Relaxed structures from a DFT study of a free-standing (110) film of 8 cation layers cut from monoclinic (P21/c) ZrO2; with 3 × (O added as a peroxide) on each face per 39 Å² cell

They can include metastable forms, forms that only their symmetry keeps from distorting, and reference structures, such as a clean host or a free molecule. Many lattices were held, and may come from another functional. Learned potentials proposed many of the starting structures, and made any amorphous part.

A film (38 O and 16 Zr atoms), relaxed in r2SCAN+rVV10:
54
Lattice="5.2913 0 0 -0.8144 7.2829 0 0 0 29.3" pbc="T T F"
O -0.28 5.426 6.979
O 2.828 2.924 7.748
O 2.838 1.481 7.942
O 2.414 6.205 8.146
O -0.045 6.288 8.136
O 0.207 2.167 8.201
Zr 4.584 3.979 8.359
Zr 4.596 0.437 8.651
O 3.163 5.548 9.225
O 0.927 4.155 9.598
Zr 1.913 2.326 9.729
Zr 1.249 6.083 10.07
O 0.733 0.5 10.215
O 3.72 3.304 10.176
O 3.355 0.556 10.355
O -0.246 5.533 11.703
O 1.887 2.721 11.818
O 2.398 5.611 11.762
Zr 4.639 0.023 12.006
Zr 3.729 3.829 12.145
O 4.573 2.004 12.545
O 1.152 0.307 13.129
Zr 1.151 5.732 13.499
Zr 1.107 2.302 13.669
O 2.985 6.894 13.821
O -0.137 4.082 13.886
O 2.515 4.004 13.952
O 2.397 1.847 15.347
O 5.049 1.769 15.413
O 1.113 6.24 15.478
Zr 3.805 3.549 15.629
Zr 3.761 0.119 15.8
O 3.76 5.544 16.17
O 0.338 3.847 16.756
Zr 1.182 2.021 17.155
Zr 0.271 5.827 17.294
O 2.513 0.24 17.537
O 3.025 3.13 17.482
O 5.158 0.318 17.596
O 1.555 5.295 18.946
O 1.191 2.547 19.123
O 4.177 5.351 19.085
Zr 2.846 7.05 19.23
Zr 2.997 3.525 19.57
O 3.985 1.695 19.702
O 1.747 0.304 20.074
Zr 0.312 5.414 20.65
Zr 0.328 1.871 20.941
O 4.704 3.684 21.101
O 4.14 6.846 21.163
O 1.681 6.929 21.153
O 2.072 4.37 21.357
O 2.083 2.928 21.552
O 5.186 0.425 22.321

A film (38 O and 16 Zr atoms), relaxed in r2SCAN+rVV10:
54
Lattice="5.2913 0 0 -0.8144 7.2829 0 0 0 29.4" pbc="T T F"
O -0.292 5.444 7.022
O 2.82 2.942 7.792
O 2.83 1.499 7.984
O 0.199 2.185 8.245
O 2.404 6.224 8.191
O -0.054 6.305 8.18
Zr 4.576 3.998 8.404
Zr 4.588 0.455 8.694
O 3.154 5.567 9.269
O 0.919 4.173 9.643
Zr 1.906 2.343 9.771
Zr 1.241 6.101 10.115
O 3.71 3.325 10.22
O 0.725 0.518 10.259
O 3.346 0.575 10.397
O -0.257 5.553 11.746
O 2.388 5.631 11.808
O 1.881 2.736 11.861
Zr 4.631 0.043 12.047
Zr 3.722 3.851 12.19
O 4.567 2.025 12.584
O 1.136 0.321 13.186
Zr 1.145 5.753 13.55
Zr 1.099 2.324 13.707
O -0.14 4.101 13.931
O 2.971 6.922 13.86
O 2.511 4.026 13.992
O 2.386 1.863 15.377
O 5.039 1.79 15.465
O 1.139 6.226 15.541
Zr 3.795 3.581 15.677
Zr 3.757 0.124 15.84
O 3.783 5.576 16.213
O 0.303 3.848 16.847
Zr 1.183 2.029 17.169
Zr 0.317 5.823 17.387
O 2.935 3.224 17.487
O 2.505 0.308 17.588
O 5.184 0.316 17.63
O 1.604 5.423 19.043
O 4.254 5.336 19.131
O 1.246 2.463 19.204
Zr 2.984 7.074 19.209
O 4.079 1.836 19.649
Zr 2.974 3.566 19.595
O 2.003 0.263 20.454
Zr 0.462 1.736 20.929
Zr 0.224 5.629 20.882
O 3.989 7.11 20.98
O 4.692 3.64 21.172
O 2.024 4.398 21.278
O 2.057 2.99 21.658
O 1.843 0.176 21.917
O 4.778 4.483 22.378

A film (38 O and 16 Zr atoms), relaxed in r2SCAN+rVV10:
54
Lattice="5.2913 0 0 -0.8144 7.2829 0 0 0 29.4" pbc="T T F"
O 0.112 1.381 7.016
O 3.047 5.689 7.474
O 2.831 2.874 7.735
O 2.865 1.465 8.114
O 0.197 2.223 8.223
O 0.085 6.036 8.413
Zr 4.665 0.234 8.511
Zr 4.426 4.128 8.463
O 2.885 5.599 8.936
O 0.809 4.026 9.746
Zr 1.916 2.296 9.797
O 3.641 3.404 10.188
Zr 1.092 6.07 10.185
O 3.287 0.439 10.348
O 0.637 0.526 10.263
O -0.296 5.55 11.764
O 2.383 5.558 11.808
O 1.959 2.633 11.906
Zr 4.571 0.041 12.005
Zr 3.707 3.835 12.225
O 4.591 2.018 12.538
O 1.093 0.283 13.199
Zr 1.133 5.742 13.561
Zr 1.092 2.285 13.71
O 2.925 6.937 13.847
O -0.146 4.074 13.928
O 2.505 4.005 14.01
O 2.372 1.839 15.39
O 5.023 1.77 15.472
O 1.137 6.191 15.553
Zr 3.785 3.558 15.69
Zr 3.744 0.101 15.839
O 3.783 5.56 16.201
O 0.286 3.825 16.861
Zr 1.171 2.009 17.175
Zr 0.305 5.803 17.395
O 2.918 3.211 17.494
O 2.495 0.286 17.592
O 5.173 0.293 17.637
O 4.24 5.316 19.136
O 1.59 5.403 19.052
O 1.236 2.439 19.212
Zr 2.97 7.055 19.215
Zr 2.961 3.546 19.603
O 4.068 1.816 19.654
O 1.992 0.243 20.463
Zr 0.451 1.714 20.936
Zr 0.211 5.608 20.889
O 3.977 7.089 20.986
O 4.68 3.619 21.177
O 2.012 4.377 21.287
O 2.046 2.968 21.665
O 1.831 0.151 21.925
O 4.765 4.461 22.384
